Relaxed structures from a DFT study of CF3CO adsorbed on Ir(111)

They can include metastable forms and reference structures, such as a clean host or a free molecule. Learned potentials proposed many of the starting structures, and made any amorphous part.

A slab (C2F3Ir96O), relaxed in rev-vdW-DF2 with the first 64 atoms held:
102
Lattice="10.9144 0 0 -5.4572 9.4522 0 0 0 27.5" pbc="T T F"
Ir 1.364 0.788 6
Ir 4.093 0.788 6
Ir 6.822 0.788 6
Ir 9.55 0.788 6
Ir 0 3.151 6
Ir 2.729 3.151 6
Ir 5.457 3.151 6
Ir 8.186 3.151 6
Ir -1.364 5.514 6
Ir 1.364 5.514 6
Ir 4.093 5.514 6
Ir 6.822 5.514 6
Ir -2.729 7.877 6
Ir 0 7.877 6
Ir 2.729 7.877 6
Ir 5.457 7.877 6
Ir 0 0 8.228
Ir 2.729 0 8.228
Ir 5.457 0 8.228
Ir 8.186 0 8.228
Ir -1.364 2.363 8.228
Ir 1.364 2.363 8.228
Ir 4.093 2.363 8.228
Ir 6.822 2.363 8.228
Ir -2.729 4.726 8.228
Ir 0 4.726 8.228
Ir 2.729 4.726 8.228
Ir 5.457 4.726 8.228
Ir -4.093 7.089 8.228
Ir -1.364 7.089 8.228
Ir 1.364 7.089 8.228
Ir 4.093 7.089 8.228
Ir 0 1.575 10.456
Ir 2.729 1.575 10.456
Ir 5.457 1.575 10.456
Ir 8.186 1.575 10.456
Ir -1.364 3.938 10.456
Ir 1.364 3.938 10.456
Ir 4.093 3.938 10.456
Ir 6.822 3.938 10.456
Ir -2.729 6.301 10.456
Ir 0 6.301 10.456
Ir 2.729 6.301 10.456
Ir 5.457 6.301 10.456
Ir -4.093 8.665 10.456
Ir -1.364 8.665 10.456
Ir 1.364 8.665 10.456
Ir 4.093 8.665 10.456
Ir 1.364 0.788 12.684
Ir 4.093 0.788 12.684
Ir 6.822 0.788 12.684
Ir 9.55 0.788 12.684
Ir 0 3.151 12.684
Ir 2.729 3.151 12.684
Ir 5.457 3.151 12.684
Ir 8.186 3.151 12.684
Ir -1.364 5.514 12.684
Ir 1.364 5.514 12.684
Ir 4.093 5.514 12.684
Ir 6.822 5.514 12.684
Ir -2.729 7.877 12.684
Ir 0 7.877 12.684
Ir 2.729 7.877 12.684
Ir 5.457 7.877 12.684
Ir 2.738 0.002 14.896
Ir -1.361 2.358 14.897
Ir 1.374 2.37 14.897
Ir 4.098 2.366 14.908
Ir 6.826 2.358 14.899
Ir -2.727 4.723 14.897
Ir 0.012 4.723 14.892
Ir 2.736 4.739 14.911
Ir 5.456 4.729 14.899
Ir -1.357 7.089 14.897
Ir 1.372 7.082 14.903
Ir 4.08 7.078 14.907
Ir 6.818 7.086 14.903
Ir 0.022 9.438 14.941
Ir 2.723 9.435 14.919
Ir 5.456 9.445 14.892
Ir 0.016 1.572 17.08
Ir 2.736 1.572 17.081
Ir 5.464 1.589 17.085
Ir 8.204 1.587 17.08
Ir -1.355 3.926 17.08
Ir 1.37 3.926 17.076
Ir 4.106 3.936 17.085
Ir 6.833 3.934 17.083
Ir -2.721 6.295 17.079
Ir -0.038 6.275 17.06
Ir 5.482 6.294 17.085
Ir -4.076 8.663 17.079
Ir -1.372 8.659 17.081
Ir 4.149 8.683 17.06
Ir 2.74 6.304 17.249
Ir 1.363 8.673 17.151
C 2.323 6.959 19.043
O 1.709 8.056 19.186
F 3.894 5.719 20.354
C 2.636 6.204 20.362
F 1.781 5.162 20.489
F 2.499 6.998 21.436

A slab (C2F3Ir96O), relaxed in rev-vdW-DF2 with the first 64 atoms held:
102
Lattice="10.9144 0 0 -5.4572 9.4522 0 0 0 27.5" pbc="T T F"
Ir 1.364 0.788 6
Ir 4.093 0.788 6
Ir 6.822 0.788 6
Ir 9.55 0.788 6
Ir 0 3.151 6
Ir 2.729 3.151 6
Ir 5.457 3.151 6
Ir 8.186 3.151 6
Ir -1.364 5.514 6
Ir 1.364 5.514 6
Ir 4.093 5.514 6
Ir 6.822 5.514 6
Ir -2.729 7.877 6
Ir 0 7.877 6
Ir 2.729 7.877 6
Ir 5.457 7.877 6
Ir 0 0 8.228
Ir 2.729 0 8.228
Ir 5.457 0 8.228
Ir 8.186 0 8.228
Ir -1.364 2.363 8.228
Ir 1.364 2.363 8.228
Ir 4.093 2.363 8.228
Ir 6.822 2.363 8.228
Ir -2.729 4.726 8.228
Ir 0 4.726 8.228
Ir 2.729 4.726 8.228
Ir 5.457 4.726 8.228
Ir -4.093 7.089 8.228
Ir -1.364 7.089 8.228
Ir 1.364 7.089 8.228
Ir 4.093 7.089 8.228
Ir 0 1.575 10.456
Ir 2.729 1.575 10.456
Ir 5.457 1.575 10.456
Ir 8.186 1.575 10.456
Ir -1.364 3.938 10.456
Ir 1.364 3.938 10.456
Ir 4.093 3.938 10.456
Ir 6.822 3.938 10.456
Ir -2.729 6.301 10.456
Ir 0 6.301 10.456
Ir 2.729 6.301 10.456
Ir 5.457 6.301 10.456
Ir -4.093 8.665 10.456
Ir -1.364 8.665 10.456
Ir 1.364 8.665 10.456
Ir 4.093 8.665 10.456
Ir 1.364 0.788 12.684
Ir 4.093 0.788 12.684
Ir 6.822 0.788 12.684
Ir 9.55 0.788 12.684
Ir 0 3.151 12.684
Ir 2.729 3.151 12.684
Ir 5.457 3.151 12.684
Ir 8.186 3.151 12.684
Ir -1.364 5.514 12.684
Ir 1.364 5.514 12.684
Ir 4.093 5.514 12.684
Ir 6.822 5.514 12.684
Ir -2.729 7.877 12.684
Ir 0 7.877 12.684
Ir 2.729 7.877 12.684
Ir 5.457 7.877 12.684
Ir 5.46 0.003 14.898
Ir -1.361 2.362 14.895
Ir 1.372 2.363 14.896
Ir 4.104 2.366 14.901
Ir 6.824 2.366 14.896
Ir 0.002 4.719 14.909
Ir 2.741 4.723 14.897
Ir 5.46 4.713 14.9
Ir 8.178 4.718 14.897
Ir -1.368 7.08 14.894
Ir 1.373 7.081 14.895
Ir 4.111 7.073 14.924
Ir 6.811 7.07 14.926
Ir -5.453 9.448 14.895
Ir -2.726 9.448 14.899
Ir 2.732 9.448 14.904
Ir 5.472 1.524 17.066
Ir 0.014 1.572 17.079
Ir 2.733 1.567 17.083
Ir 8.203 1.566 17.085
Ir -1.363 3.927 17.083
Ir 1.388 3.924 17.081
Ir -2.692 6.295 17.073
Ir 0.01 6.291 17.081
Ir 2.715 6.297 17.075
Ir 5.462 6.349 17.135
Ir -1.354 8.647 17.078
Ir 1.373 8.646 17.078
Ir -4.07 8.679 17.079
Ir 4.095 8.683 17.078
Ir 4.098 3.911 17.182
Ir 6.843 3.907 17.182
C 5.478 4.31 18.753
O 5.471 5.605 19.048
F 5.482 2.134 19.814
C 5.474 3.474 20.048
F 4.376 3.746 20.782
F 6.56 3.757 20.795

A slab (C2F3Ir96O), relaxed in rev-vdW-DF2 with the first 64 atoms held:
102
Lattice="10.9144 0 0 -5.4572 9.4522 0 0 0 27.5" pbc="T T F"
Ir 1.364 0.788 6
Ir 4.093 0.788 6
Ir 6.822 0.788 6
Ir 9.55 0.788 6
Ir 0 3.151 6
Ir 2.729 3.151 6
Ir 5.457 3.151 6
Ir 8.186 3.151 6
Ir -1.364 5.514 6
Ir 1.364 5.514 6
Ir 4.093 5.514 6
Ir 6.822 5.514 6
Ir -2.729 7.877 6
Ir 0 7.877 6
Ir 2.729 7.877 6
Ir 5.457 7.877 6
Ir 0 0 8.228
Ir 2.729 0 8.228
Ir 5.457 0 8.228
Ir 8.186 0 8.228
Ir -1.364 2.363 8.228
Ir 1.364 2.363 8.228
Ir 4.093 2.363 8.228
Ir 6.822 2.363 8.228
Ir -2.729 4.726 8.228
Ir 0 4.726 8.228
Ir 2.729 4.726 8.228
Ir 5.457 4.726 8.228
Ir -4.093 7.089 8.228
Ir -1.364 7.089 8.228
Ir 1.364 7.089 8.228
Ir 4.093 7.089 8.228
Ir 0 1.575 10.456
Ir 2.729 1.575 10.456
Ir 5.457 1.575 10.456
Ir 8.186 1.575 10.456
Ir -1.364 3.938 10.456
Ir 1.364 3.938 10.456
Ir 4.093 3.938 10.456
Ir 6.822 3.938 10.456
Ir -2.729 6.301 10.456
Ir 0 6.301 10.456
Ir 2.729 6.301 10.456
Ir 5.457 6.301 10.456
Ir -4.093 8.665 10.456
Ir -1.364 8.665 10.456
Ir 1.364 8.665 10.456
Ir 4.093 8.665 10.456
Ir 1.364 0.788 12.684
Ir 4.093 0.788 12.684
Ir 6.822 0.788 12.684
Ir 9.55 0.788 12.684
Ir 0 3.151 12.684
Ir 2.729 3.151 12.684
Ir 5.457 3.151 12.684
Ir 8.186 3.151 12.684
Ir -1.364 5.514 12.684
Ir 1.364 5.514 12.684
Ir 4.093 5.514 12.684
Ir 6.822 5.514 12.684
Ir -2.729 7.877 12.684
Ir 0 7.877 12.684
Ir 2.729 7.877 12.684
Ir 5.457 7.877 12.684
Ir 0.008 0.005 14.901
Ir 2.733 0.005 14.892
Ir 5.46 -0.001 14.898
Ir 8.192 0 14.896
Ir -1.352 2.363 14.9
Ir 1.373 2.38 14.91
Ir 4.092 2.377 14.915
Ir 6.824 2.361 14.901
Ir -2.723 4.722 14.907
Ir 0.014 4.718 14.911
Ir 2.725 4.722 14.904
Ir 5.442 4.711 14.939
Ir -1.359 7.079 14.9
Ir 1.366 7.083 14.891
Ir 4.097 7.081 14.899
Ir 6.824 7.079 14.893
Ir 2.744 1.516 17.061
Ir 0.005 1.56 17.083
Ir 5.48 1.553 17.082
Ir 8.2 1.568 17.083
Ir -1.348 3.927 17.083
Ir 4.125 3.933 17.149
Ir 6.856 3.928 17.085
Ir -2.718 6.297 17.082
Ir 0.007 6.305 17.076
Ir 2.74 6.348 17.06
Ir 5.477 6.307 17.079
Ir -4.077 8.651 17.079
Ir -1.35 8.652 17.078
Ir 1.376 8.663 17.078
Ir 4.111 8.662 17.082
Ir 1.385 3.929 17.253
C 2.166 3.93 19.045
O 3.422 3.937 19.189
F 0.562 2.842 20.425
C 1.345 3.942 20.362
F 0.548 5.032 20.402
F 2.136 3.959 21.446

A slab (C2F3Ir96O), relaxed in rev-vdW-DF2 with the first 64 atoms held:
102
Lattice="10.9144 0 0 -5.4572 9.4522 0 0 0 27.5" pbc="T T F"
Ir 1.364 0.788 6
Ir 4.093 0.788 6
Ir 6.822 0.788 6
Ir 9.55 0.788 6
Ir 0 3.151 6
Ir 2.729 3.151 6
Ir 5.457 3.151 6
Ir 8.186 3.151 6
Ir -1.364 5.514 6
Ir 1.364 5.514 6
Ir 4.093 5.514 6
Ir 6.822 5.514 6
Ir -2.729 7.877 6
Ir 0 7.877 6
Ir 2.729 7.877 6
Ir 5.457 7.877 6
Ir 0 0 8.228
Ir 2.729 0 8.228
Ir 5.457 0 8.228
Ir 8.186 0 8.228
Ir -1.364 2.363 8.228
Ir 1.364 2.363 8.228
Ir 4.093 2.363 8.228
Ir 6.822 2.363 8.228
Ir -2.729 4.726 8.228
Ir 0 4.726 8.228
Ir 2.729 4.726 8.228
Ir 5.457 4.726 8.228
Ir -4.093 7.089 8.228
Ir -1.364 7.089 8.228
Ir 1.364 7.089 8.228
Ir 4.093 7.089 8.228
Ir 0 1.575 10.456
Ir 2.729 1.575 10.456
Ir 5.457 1.575 10.456
Ir 8.186 1.575 10.456
Ir -1.364 3.938 10.456
Ir 1.364 3.938 10.456
Ir 4.093 3.938 10.456
Ir 6.822 3.938 10.456
Ir -2.729 6.301 10.456
Ir 0 6.301 10.456
Ir 2.729 6.301 10.456
Ir 5.457 6.301 10.456
Ir -4.093 8.665 10.456
Ir -1.364 8.665 10.456
Ir 1.364 8.665 10.456
Ir 4.093 8.665 10.456
Ir 1.364 0.788 12.684
Ir 4.093 0.788 12.684
Ir 6.822 0.788 12.684
Ir 9.55 0.788 12.684
Ir 0 3.151 12.684
Ir 2.729 3.151 12.684
Ir 5.457 3.151 12.684
Ir 8.186 3.151 12.684
Ir -1.364 5.514 12.684
Ir 1.364 5.514 12.684
Ir 4.093 5.514 12.684
Ir 6.822 5.514 12.684
Ir -2.729 7.877 12.684
Ir 0 7.877 12.684
Ir 2.729 7.877 12.684
Ir 5.457 7.877 12.684
Ir 2.726 0.001 14.895
Ir -1.358 2.362 14.9
Ir 1.37 2.383 14.941
Ir 4.093 2.363 14.899
Ir 6.827 2.357 14.897
Ir -2.723 4.725 14.899
Ir 0.023 4.72 14.917
Ir 2.736 4.731 14.903
Ir 5.459 4.728 14.89
Ir -1.356 7.085 14.896
Ir 1.382 7.076 14.905
Ir 4.084 7.076 14.913
Ir 6.815 7.088 14.899
Ir 0.006 9.445 14.902
Ir 2.732 9.44 14.901
Ir 5.457 9.448 14.902
Ir -0.002 1.554 17.087
Ir 2.748 1.552 17.081
Ir 5.471 1.562 17.081
Ir 8.199 1.565 17.081
Ir -1.373 3.926 17.081
Ir 1.367 3.918 17.145
Ir 4.152 3.9 17.061
Ir 6.838 3.932 17.08
Ir -2.723 6.295 17.078
Ir -0.036 6.321 17.063
Ir 5.48 6.293 17.078
Ir -4.085 8.657 17.08
Ir -1.361 8.66 17.08
Ir 1.371 8.669 17.084
Ir 4.097 8.657 17.084
Ir 2.729 6.288 17.251
C 2.373 5.599 19.044
O 1.74 4.511 19.185
F 2.841 7.578 20.314
C 2.876 6.233 20.367
F 4.158 5.85 20.572
F 2.14 5.834 21.417

A slab (C2F3Ir96O), relaxed in rev-vdW-DF2 with the first 64 atoms held:
102
Lattice="10.9144 0 0 -5.4572 9.4522 0 0 0 27.5" pbc="T T F"
Ir 1.364 0.788 6
Ir 4.093 0.788 6
Ir 6.822 0.788 6
Ir 9.55 0.788 6
Ir 0 3.151 6
Ir 2.729 3.151 6
Ir 5.457 3.151 6
Ir 8.186 3.151 6
Ir -1.364 5.514 6
Ir 1.364 5.514 6
Ir 4.093 5.514 6
Ir 6.822 5.514 6
Ir -2.729 7.877 6
Ir 0 7.877 6
Ir 2.729 7.877 6
Ir 5.457 7.877 6
Ir 0 0 8.228
Ir 2.729 0 8.228
Ir 5.457 0 8.228
Ir 8.186 0 8.228
Ir -1.364 2.363 8.228
Ir 1.364 2.363 8.228
Ir 4.093 2.363 8.228
Ir 6.822 2.363 8.228
Ir -2.729 4.726 8.228
Ir 0 4.726 8.228
Ir 2.729 4.726 8.228
Ir 5.457 4.726 8.228
Ir -4.093 7.089 8.228
Ir -1.364 7.089 8.228
Ir 1.364 7.089 8.228
Ir 4.093 7.089 8.228
Ir 0 1.575 10.456
Ir 2.729 1.575 10.456
Ir 5.457 1.575 10.456
Ir 8.186 1.575 10.456
Ir -1.364 3.938 10.456
Ir 1.364 3.938 10.456
Ir 4.093 3.938 10.456
Ir 6.822 3.938 10.456
Ir -2.729 6.301 10.456
Ir 0 6.301 10.456
Ir 2.729 6.301 10.456
Ir 5.457 6.301 10.456
Ir -4.093 8.665 10.456
Ir -1.364 8.665 10.456
Ir 1.364 8.665 10.456
Ir 4.093 8.665 10.456
Ir 1.364 0.788 12.684
Ir 4.093 0.788 12.684
Ir 6.822 0.788 12.684
Ir 9.55 0.788 12.684
Ir 0 3.151 12.684
Ir 2.729 3.151 12.684
Ir 5.457 3.151 12.684
Ir 8.186 3.151 12.684
Ir -1.364 5.514 12.684
Ir 1.364 5.514 12.684
Ir 4.093 5.514 12.684
Ir 6.822 5.514 12.684
Ir -2.729 7.877 12.684
Ir 0 7.877 12.684
Ir 2.729 7.877 12.684
Ir 5.457 7.877 12.684
Ir 1.37 2.356 14.903
Ir 4.096 2.351 14.901
Ir 6.821 2.359 14.902
Ir 9.547 2.365 14.895
Ir -2.723 4.746 14.941
Ir 0 4.727 14.9
Ir 2.734 4.721 14.897
Ir 5.463 4.725 14.9
Ir -4.07 7.083 14.917
Ir -1.357 7.094 14.903
Ir 1.366 7.091 14.891
Ir 4.098 7.088 14.899
Ir -5.449 9.448 14.895
Ir -2.712 9.439 14.905
Ir -0.009 9.439 14.913
Ir 2.722 9.451 14.899
Ir 0.002 1.571 17.079
Ir 2.735 1.58 17.085
Ir 5.461 1.569 17.084
Ir 8.193 1.568 17.079
Ir -1.345 3.915 17.081
Ir 1.377 3.925 17.081
Ir 4.106 3.928 17.081
Ir 6.819 3.917 17.087
Ir -2.725 6.281 17.145
Ir 0.058 6.264 17.062
Ir 2.744 6.295 17.081
Ir 5.448 6.289 17.081
Ir -4.13 8.685 17.062
Ir 1.387 8.656 17.077
Ir 4.099 8.659 17.078
Ir -1.365 8.652 17.249
C -1.736 7.971 19.043
O -2.363 6.881 19.184
F -0.179 9.307 20.287
C -1.372 8.688 20.369
F 3.14 0.171 20.627
F -1.33 7.831 21.402
